Relaxed surfaces of MnTi4S8 (P-3m1)

Miller indices refer to the conventional cell with roughly a = 3.4 Å, c = 23.7 Å. A slab's termination, or an adsorbate's site, needn't be the most stable one. Unless it was free, the lattice is the bulk crystal's, which may come from another functional.

A (10-13) slab (5 Mn, 40 S and 20 Ti atoms, net moment 15.4 μB), relaxed in r2SCAN+rVV10:
65
Lattice="3.449 0 0 1.7245 24.799 0 0 0 28.7907" pbc="T T F"
S 3.449 19.386 7.184
S 1.724 12.689 7.828
Ti 1.724 17.699 7.923
S 3.449 16.043 8.046
S 3.449 6.278 8.52
Mn 1.724 20.399 8.613
Ti 3.449 11.425 8.719
S 1.724 9.657 8.953
S 3.449 24.625 9.094
Ti 1.724 5.016 9.404
S 3.449 3.242 9.637
Ti 1.724 23.423 10.008
S 3.449 21.533 10.117
S 1.724 18.382 10.165
Ti 3.449 16.586 10.394
S 1.724 14.993 10.948
S 3.449 11.892 10.957
Ti 1.724 10.13 11.279
S 1.724 5.479 11.645
Mn 3.449 19.461 11.584
S 3.449 8.511 11.7
Ti 3.449 3.724 11.968
S 1.724 23.889 12.243
S 1.724 2.101 12.388
Ti 3.449 22.223 12.649
S 3.449 17.27 12.913
S 1.724 20.458 13.066
Ti 1.724 15.426 13.292
S 1.724 10.779 13.626
S 3.449 13.857 13.771
Ti 3.449 9.126 14.049
S 3.449 4.369 14.31
Mn 1.724 18.324 14.395
S 1.724 7.479 14.48
Ti 1.724 2.722 14.741
S 3.449 22.79 15.02
S 3.449 1.069 15.164
Ti 1.724 21.221 15.499
S 1.724 16.189 15.725
S 3.449 19.377 15.878
Ti 3.449 14.424 16.142
S 3.449 9.747 16.402
S 1.724 12.758 16.548
Ti 1.724 8.124 16.823
S 1.724 3.337 17.091
S 3.449 6.369 17.146
Mn 3.449 17.186 17.206
Ti 3.449 1.718 17.512
S 1.724 21.654 17.842
S 3.449 24.755 17.834
Ti 3.449 20.061 18.397
S 1.724 18.265 18.626
S 3.449 15.114 18.674
Ti 1.724 13.224 18.783
S 1.724 8.606 19.154
Ti 3.449 6.831 19.387
S 3.449 12.022 19.696
S 3.449 2.191 19.838
Ti 1.724 0.423 20.072
Mn 1.724 16.248 20.178
S 1.724 5.57 20.271
S 3.449 20.604 20.745
Ti 1.724 18.948 20.868
S 1.724 23.958 20.963
S 3.449 17.261 21.607

A (10-11) slab (4 Mn, 32 S and 16 Ti atoms, net moment 12.2 μB), relaxed in r2SCAN+rVV10:
52
Lattice="3.449 0 0 1.7245 23.3157 0 0 0 27.4365" pbc="T T F"
S 3.449 15.039 7.166
S 3.449 21.138 7.948
Ti 1.724 14.057 8.356
S 1.724 3.269 8.521
S 3.449 12.403 9.034
Ti 1.724 19.668 9.045
Mn 1.724 22.458 9.108
S 1.724 9.069 9.368
S 3.449 18.08 9.556
Ti 3.449 2.364 9.732
S 1.724 0.571 10.322
S 1.724 15.08 10.401
Ti 3.449 8.058 10.528
S 1.724 20.835 11.083
S 1.724 6.393 11.183
Ti 3.449 13.448 11.152
Ti 3.449 19.126 11.708
S 3.449 3.371 11.8
S 1.724 12.008 11.98
Mn 3.449 22.236 12.223
Ti 1.724 1.862 12.585
S 3.449 9.036 12.594
S 1.724 17.749 12.645
Ti 1.724 7.403 13.331
S 3.449 14.682 13.282
S 3.449 0.226 13.422
S 3.449 20.411 14.015
Ti 1.724 13.234 14.106
S 3.449 5.955 14.154
S 1.724 2.888 14.792
S 3.449 11.601 14.843
Ti 1.724 18.775 14.851
Mn 1.724 21.717 15.213
S 1.724 8.629 15.456
S 3.449 17.267 15.637
Ti 3.449 1.511 15.729
Ti 3.449 7.189 16.285
S 1.724 14.245 16.253
S 3.449 23.118 16.354
Ti 3.449 12.579 16.909
S 1.724 5.557 17.036
S 1.724 20.066 17.114
Ti 3.449 18.274 17.704
S 3.449 2.557 17.881
S 1.724 11.568 18.068
Mn 3.449 21.495 18.329
Ti 1.724 0.969 18.392
S 3.449 8.235 18.403
S 1.724 17.368 18.915
Ti 1.724 6.58 19.081
S 1.724 22.815 19.488
S 3.449 5.598 20.271

A (01-11) slab (4 Mn, 32 S and 16 Ti atoms, net moment 12.2 μB), relaxed in r2SCAN+rVV10:
52
Lattice="3.449 0 0 -1.7245 23.3157 0 0 0 28.1494" pbc="T T F"
S 0 9.802 7.189
S 0 4.091 7.879
Ti 1.724 9.204 8.599
S 1.724 21.997 8.707
Ti 1.724 3.523 9.279
Mn 1.724 0.253 9.493
S 1.724 15.949 9.502
S 0 7.779 9.687
Ti 0 20.853 10.139
S 0 1.94 10.307
S 1.724 10.721 10.319
Ti 0 15.289 10.895
S 1.724 5.023 11.023
S 1.724 19.448 11.038
Ti 0 9.339 11.47
S 0 22.498 11.815
S 1.724 13.854 11.956
Ti 0 3.764 12.165
Mn 0 0.828 12.563
S 1.724 8.137 12.628
S 0 16.774 12.634
Ti 1.724 21.005 12.854
S 0 11.048 13.229
S 1.724 2.395 13.391
Ti 1.724 15.381 13.768
S 0 5.317 14.039
S 0 19.912 14.111
Ti 1.724 9.848 14.381
S 1.724 22.834 14.759
S 0 14.181 14.92
Ti 1.724 4.224 15.295
S 0 8.455 15.515
S 1.724 17.091 15.521
Mn 1.724 1.085 15.586
Ti 0 21.465 15.984
S 1.724 11.375 16.194
S 0 2.731 16.334
Ti 0 15.889 16.68
S 1.724 5.781 17.112
S 1.724 20.206 17.126
Ti 0 9.94 17.255
S 1.724 14.508 17.83
S 0 23.289 17.843
Ti 0 4.376 18.01
S 0 17.449 18.462
S 1.724 9.28 18.647
Mn 0 1.66 18.656
Ti 1.724 21.706 18.871
S 1.724 3.232 19.442
Ti 1.724 16.025 19.551
S 0 21.138 20.271
S 0 15.427 20.961

A (10-17) slab (5 Mn, 40 S and 20 Ti atoms, net moment 15.2 μB), relaxed in r2SCAN+rVV10 with the first 27 atoms held:
65
Lattice="3.449 0 0 1.7245 31.1746 0 0 0 27.9825" pbc="T T F"
S 1.724 9.216 11.781
Mn 1.724 15.149 11.776
Ti 3.449 10.87 11.934
S 1.724 12.691 12.238
S 1.724 0.979 12.387
Ti 3.449 2.677 12.579
S 1.724 4.379 12.776
S 3.449 23.915 12.991
Ti 1.724 25.617 13.188
S 3.449 27.314 13.38
S 3.449 15.603 13.529
Ti 1.724 17.424 13.833
S 3.449 7.213 13.997
Mn 3.449 13.145 13.991
S 3.449 19.077 13.986
Ti 1.724 8.866 14.149
S 3.449 10.687 14.453
S 1.724 30.151 14.602
Ti 1.724 0.673 14.795
S 3.449 2.376 14.992
S 1.724 21.912 15.206
Ti 3.449 23.614 15.403
S 1.724 25.311 15.596
S 1.724 13.6 15.745
Ti 3.449 15.421 16.049
Mn 1.724 11.142 16.207
S 1.724 17.074 16.201
S 1.724 13.339 7.229
Ti 3.449 14.931 7.73
S 1.724 16.763 7.666
S 3.449 27.937 8.61
S 3.449 31.169 8.647
Ti 1.724 29.677 9.027
Mn 3.449 17.175 9.37
S 3.449 11.291 9.573
Ti 1.724 12.973 9.609
S 3.449 6.176 10.085
S 3.449 14.722 10.062
S 3.449 2.94 10.189
Ti 1.724 4.684 10.503
S 1.724 25.874 10.77
Ti 3.449 27.544 10.954
S 1.724 17.649 11.185
S 1.724 20.907 11.295
S 1.724 29.297 11.283
Ti 3.449 19.458 11.723
Ti 3.449 6.833 16.26
S 1.724 5.383 16.687
S 3.449 28.168 16.7
S 1.724 8.641 16.797
Ti 1.724 29.922 17.029
S 1.724 0.417 17.213
Ti 1.724 21.607 17.48
S 3.449 23.35 17.793
S 3.449 11.568 17.92
S 3.449 20.114 17.898
Ti 1.724 13.317 18.373
S 3.449 14.999 18.41
Mn 3.449 9.115 18.613
Ti 3.449 27.788 18.956
S 1.724 26.296 19.335
S 1.724 29.528 19.372
S 1.724 9.528 20.317
Ti 3.449 11.36 20.253
S 1.724 12.951 20.754

A (10-17) slab (5 Mn, 40 S and 20 Ti atoms, net moment 15.2 μB), relaxed in r2SCAN+rVV10:
65
Lattice="3.449 0 0 1.7245 31.1746 0 0 0 25.563" pbc="T T F"
S 1.724 4.644 7.404
S 1.724 7.881 7.395
Ti 3.449 6.392 7.792
S 3.449 27.595 7.927
S 3.449 30.8 7.951
S 3.449 19.555 8.145
Ti 1.724 29.344 8.386
S 3.449 22.967 8.648
Mn 3.449 25.367 8.614
Ti 1.724 21.11 8.703
S 3.449 10.948 8.907
S 3.449 14.189 8.903
Ti 1.724 12.691 9.295
S 3.449 2.617 9.609
Ti 1.724 4.29 9.752
S 3.449 6.053 10.052
S 1.724 25.69 10.289
S 1.724 17.383 10.428
Ti 3.449 19.054 10.499
Mn 1.724 23.26 10.592
Ti 3.449 27.439 10.576
S 1.724 29.165 10.667
S 1.724 20.8 11.03
S 1.724 8.921 11.105
Ti 3.449 10.586 11.253
S 1.724 12.351 11.555
S 1.724 0.735 11.881
Ti 3.449 2.43 12.035
S 1.724 4.124 12.18
S 3.449 23.623 12.421
S 3.449 15.2 12.583
Ti 1.724 16.833 12.776
Mn 3.449 21.158 12.781
Ti 1.724 25.483 12.787
S 3.449 27.117 12.98
S 3.449 18.694 13.141
S 3.449 7.018 13.383
Ti 1.724 8.712 13.528
S 3.449 10.407 13.682
S 1.724 29.966 14.008
Ti 1.724 0.556 14.31
S 3.449 2.221 14.458
S 1.724 21.516 14.533
S 1.724 13.151 14.896
Ti 3.449 14.878 14.987
Mn 1.724 19.057 14.971
Ti 3.449 23.263 15.064
S 1.724 24.934 15.135
S 1.724 16.626 15.274
S 1.724 5.089 15.51
Ti 3.449 6.852 15.811
S 1.724 8.525 15.954
Ti 1.724 29.625 16.268
S 1.724 0.194 16.656
S 3.449 28.127 16.66
Mn 3.449 16.95 16.949
S 3.449 19.349 16.915
Ti 1.724 21.207 16.86
Ti 1.724 12.972 17.177
S 3.449 22.761 17.418
S 3.449 11.517 17.612
S 3.449 14.722 17.636
Ti 1.724 4.75 17.771
S 3.449 3.261 18.168
S 3.449 6.498 18.159
